Relaxed structures from a DFT study of Al on Si's site next to a vacancy of O in SiO2 (P3221)

They can include metastable forms, forms that only their symmetry keeps from distorting, and reference structures, such as a clean host or a free molecule. Many lattices were held, and may come from another functional. Learned potentials proposed many of the starting structures, and made any amorphous part.

A supercell with the defect (1 Al, 47 O and 23 Si atoms, charge +1), relaxed in r2SCAN:
71
Lattice="0 -8.5203 -5.416 0 8.5203 -5.416 9.8384 0 -5.416" pbc="T T T"
O 8.132 0.605 -13.823
O 8.647 3.123 -13.411
O 6.167 -1.049 -13.227
Si 9.597 4.26 -12.763
Si 9.796 -4.259 -12.591
Si 7.235 -0.007 -12.627
O 8.671 5.42 -12.156
O 8.829 -3.186 -11.888
O 6.386 1.166 -11.873
O 8.189 -0.664 -11.509
O 3.297 -0.629 -11.46
O 5.451 3.575 -11.33
Si 3.756 -2.054 -10.853
Si 8.732 -2.003 -10.793
Si 6.29 2.334 -10.8
Al 8.863 6.133 -10.646
O 7.654 -6.198 -10.351
O 5.305 -2.005 -10.405
O 2.878 2.314 -10.226
O 7.686 2.829 -10.185
O 0.314 1.777 -9.682
O 7.731 -2.445 -9.594
O 2.915 -2.466 -9.536
O 7.657 6.12 -9.499
O 5.439 1.596 -9.4
Si 8.648 -6.559 -9.114
Si 6.21 -2.281 -9.098
Si 8.693 2.148 -9.089
Si 1.413 -2.234 -8.981
Si 3.763 1.932 -8.955
Si 6.176 6.327 -8.961
O 7.885 0.813 -8.628
O 0.811 -3.624 -8.393
O 3.349 0.54 -8.296
O 5.627 4.943 -8.328
O 5.782 -3.566 -8.219
O 6.002 -0.929 -8.19
Si 6.368 0.612 -8.166
O 3.833 -5.337 -7.937
O 3.846 3.101 -7.885
O 1.411 -1.164 -7.772
O 8.853 3.111 -7.821
Si 4.71 -4.218 -7.191
Si 4.694 4.299 -7.192
Si 2.323 -0.01 -7.143
O 6.022 1.259 -6.762
O 1.389 1.203 -6.655
O 1.357 -7.442 -6.569
O 3.78 -3.057 -6.583
O 3.624 5.337 -6.589
O 0.954 -4.897 -6.071
O 0.654 3.652 -6.118
O 5.638 3.708 -6.013
O 3.214 -0.565 -5.927
Si 1.266 2.302 -5.48
Si 6.138 2.27 -5.481
Si 1.358 -6.315 -5.423
Si 3.759 -1.982 -5.371
O 0.35 -1.704 -4.754
O 5.232 -1.748 -4.777
O 2.705 2.54 -4.795
O 0.506 6.798 -4.783
O 5.173 1.745 -4.303
O 0.249 1.754 -4.339
O 2.794 -2.544 -4.211
Si 1.325 -2.286 -3.601
Si 3.721 2.022 -3.642
O 0.765 -3.699 -3.062
O 3.222 0.651 -2.956
O 1.412 -1.204 -2.408
Si 2.331 -0.037 -1.793

A supercell with the defect (1 Al, 47 O and 23 Si atoms, charge +1), relaxed in HSE06:
71
Lattice="0 -8.5203 -5.416 0 8.5203 -5.416 9.8384 0 -5.416" pbc="T T T"
O 8.143 0.615 -13.812
O 8.653 3.132 -13.427
O 6.172 -1.031 -13.236
Si 9.597 4.26 -12.763
Si 9.806 -4.264 -12.589
Si 7.247 -0.007 -12.627
O 8.672 5.414 -12.154
O 8.84 -3.207 -11.868
O 6.408 1.158 -11.856
O 8.194 -0.687 -11.524
O 3.305 -0.644 -11.473
O 5.45 3.555 -11.334
Si 3.749 -2.064 -10.853
Si 8.729 -2.014 -10.79
Si 6.293 2.326 -10.792
Al 8.85 6.14 -10.653
O 5.29 -2.018 -10.388
O 7.64 -6.21 -10.344
O 2.871 2.304 -10.213
O 7.677 2.835 -10.17
O 0.303 1.779 -9.697
O 7.72 -2.448 -9.601
O 2.891 -2.465 -9.549
O 7.639 6.133 -9.517
O 5.44 1.59 -9.399
Si 8.645 -6.556 -9.117
Si 6.208 -2.282 -9.092
Si 8.69 2.149 -9.087
Si 1.399 -2.223 -8.986
Si 3.768 1.933 -8.952
Si 6.169 6.342 -8.962
O 7.884 0.82 -8.621
O 0.804 -3.605 -8.385
O 3.361 0.548 -8.282
O 5.631 4.964 -8.318
O 5.791 -3.557 -8.201
O 6.011 -0.926 -8.195
Si 6.369 0.613 -8.166
O 3.848 -5.329 -7.948
O 3.864 3.11 -7.898
O 1.412 -1.145 -7.789
O 8.871 3.109 -7.825
Si 4.721 -4.222 -7.186
Si 4.704 4.301 -7.194
Si 2.327 -0.008 -7.145
O 6.026 1.251 -6.762
O 1.402 1.204 -6.651
O 1.366 -7.457 -6.557
O 3.791 -3.069 -6.572
O 3.63 5.321 -6.58
O 0.97 -4.911 -6.085
O 0.648 3.642 -6.125
O 5.65 3.7 -6.027
O 3.206 -0.581 -5.935
Si 1.258 2.3 -5.48
Si 6.132 2.263 -5.486
Si 1.36 -6.324 -5.423
Si 3.75 -1.989 -5.371
O 5.213 -1.739 -4.766
O 2.683 2.545 -4.777
O 0.484 6.803 -4.779
O 0.336 -1.704 -4.742
O 0.232 1.747 -4.355
O 5.153 1.746 -4.322
O 2.779 -2.549 -4.22
Si 1.32 -2.282 -3.6
Si 3.715 2.029 -3.643
O 0.767 -3.689 -3.051
O 3.225 0.665 -2.946
O 1.42 -1.196 -2.417
Si 2.34 -0.039 -1.793

A supercell with the defect (1 Al, 47 O and 23 Si atoms, charge +1), relaxed in PBEsol:
71
Lattice="0 -8.5203 -5.416 0 8.5203 -5.416 9.8384 0 -5.416" pbc="T T T"
O 8.132 0.584 -13.847
O 8.63 3.113 -13.394
O 6.161 -1.072 -13.214
Si 9.589 4.263 -12.764
Si 9.784 -4.252 -12.601
Si 7.232 -0.009 -12.633
O 8.806 -3.171 -11.906
O 6.367 1.177 -11.901
O 8.193 -0.635 -11.491
O 3.295 -0.606 -11.445
O 5.45 3.595 -11.311
Si 3.757 -2.046 -10.853
Si 8.737 -1.993 -10.792
Si 6.294 2.337 -10.805
Al 8.89 6.115 -10.639
O 7.67 -6.182 -10.369
O 5.322 -1.999 -10.424
O 2.891 2.329 -10.244
O 7.703 2.831 -10.196
O 0.329 1.78 -9.674
O 7.747 -2.449 -9.579
O 2.933 -2.473 -9.519
O 7.687 6.089 -9.475
O 5.442 1.593 -9.403
Si 8.651 -6.561 -9.117
Si 6.212 -2.286 -9.099
Si 8.699 2.135 -9.087
Si 1.416 -2.228 -8.985
Si 3.759 1.927 -8.958
Si 6.19 6.308 -8.964
O 7.891 0.788 -8.631
O 0.785 -3.631 -8.433
O 5.618 4.916 -8.352
O 3.352 0.514 -8.317
O 5.785 -3.588 -8.231
O 5.986 -0.942 -8.171
Si 6.362 0.607 -8.166
O 3.812 -5.349 -7.913
O 3.821 3.086 -7.863
O 8.839 3.094 -7.803
O 1.4 -1.179 -7.746
Si 4.704 -4.216 -7.188
Si 4.682 4.298 -7.192
Si 2.323 -0.008 -7.141
O 8.662 -3.079 -6.756
O 6.009 1.261 -6.758
O 1.385 1.223 -6.678
O 1.339 -7.423 -6.591
O 3.768 -3.041 -6.595
O 3.604 5.349 -6.602
O 0.961 -4.864 -6.07
O 0.642 3.676 -6.094
O 5.634 3.728 -5.998
O 3.222 -0.539 -5.907
Si 1.27 2.311 -5.479
Si 6.139 2.279 -5.477
Si 1.36 -6.298 -5.432
Si 3.772 -1.97 -5.367
O 0.371 -1.698 -4.769
O 5.266 -1.741 -4.8
O 2.722 2.558 -4.806
O 0.527 6.833 -4.8
O 0.269 1.735 -4.326
O 5.191 1.74 -4.28
O 2.821 -2.543 -4.188
Si 1.333 -2.292 -3.599
Si 3.722 2.018 -3.639
O 0.771 -3.722 -3.078
O 3.216 0.63 -2.976
O 1.39 -1.217 -2.387
Si 2.32 -0.036 -1.792

A supercell with the defect (1 Al, 47 O and 23 Si atoms, charge +1), relaxed in RPBE:
71
Lattice="0 -8.5203 -5.416 0 8.5203 -5.416 9.8384 0 -5.416" pbc="T T T"
O 8.14 0.563 -13.867
O 8.629 3.101 -13.373
O 6.156 -1.085 -13.209
Si 9.589 4.27 -12.759
Si 9.769 -4.244 -12.609
Si 7.227 -0.008 -12.642
O 8.781 -3.153 -11.931
O 6.34 1.187 -11.934
O 3.296 -0.592 -11.451
O 8.189 -0.606 -11.476
O 5.47 3.61 -11.289
Si 3.754 -2.037 -10.851
Si 8.733 -1.984 -10.799
Si 6.301 2.325 -10.806
Al 8.875 6.166 -10.672
O 7.703 -6.167 -10.376
O 5.318 -1.976 -10.406
O 2.912 2.346 -10.265
O 7.726 2.787 -10.2
O 0.357 1.777 -9.661
O 7.753 -2.464 -9.581
O 2.912 -2.468 -9.523
O 7.689 6.083 -9.49
O 5.455 1.567 -9.393
Si 8.669 -6.565 -9.112
Si 6.217 -2.303 -9.088
Si 8.716 2.109 -9.067
Si 1.39 -2.214 -8.994
Si 3.759 1.918 -8.964
Si 6.189 6.309 -8.98
O 7.928 0.746 -8.59
O 0.765 -3.635 -8.459
O 5.609 4.904 -8.384
O 3.315 0.501 -8.344
O 5.79 -3.628 -8.244
O 6.003 -0.976 -8.121
Si 6.389 0.577 -8.133
O 3.792 -5.364 -7.879
O 3.812 3.072 -7.854
O 8.819 3.086 -7.787
O 1.357 -1.178 -7.735
Si 4.706 -4.225 -7.176
Si 4.686 4.294 -7.202
Si 2.293 -0.002 -7.146
O 8.653 -3.052 -6.785
O 1.36 1.241 -6.681
O 6.02 1.229 -6.724
O 1.324 -7.406 -6.609
O 3.77 -3.033 -6.602
O 3.608 5.348 -6.602
O 0.957 -4.838 -6.066
O 0.639 3.702 -6.067
O 5.662 3.733 -6.014
O 3.209 -0.521 -5.912
Si 1.277 2.327 -5.468
Si 6.16 2.284 -5.467
Si 1.367 -6.283 -5.439
Si 3.774 -1.953 -5.374
O 0.377 -1.697 -4.782
O 5.278 -1.706 -4.82
O 2.747 2.578 -4.817
O 0.511 6.884 -4.81
O 0.304 1.726 -4.293
O 5.219 1.76 -4.251
O 2.834 -2.536 -4.182
Si 1.334 -2.295 -3.602
Si 3.729 2.021 -3.633
O 0.784 -3.738 -3.081
O 3.213 0.615 -2.999
O 1.363 -1.215 -2.383
Si 2.309 -0.031 -1.802
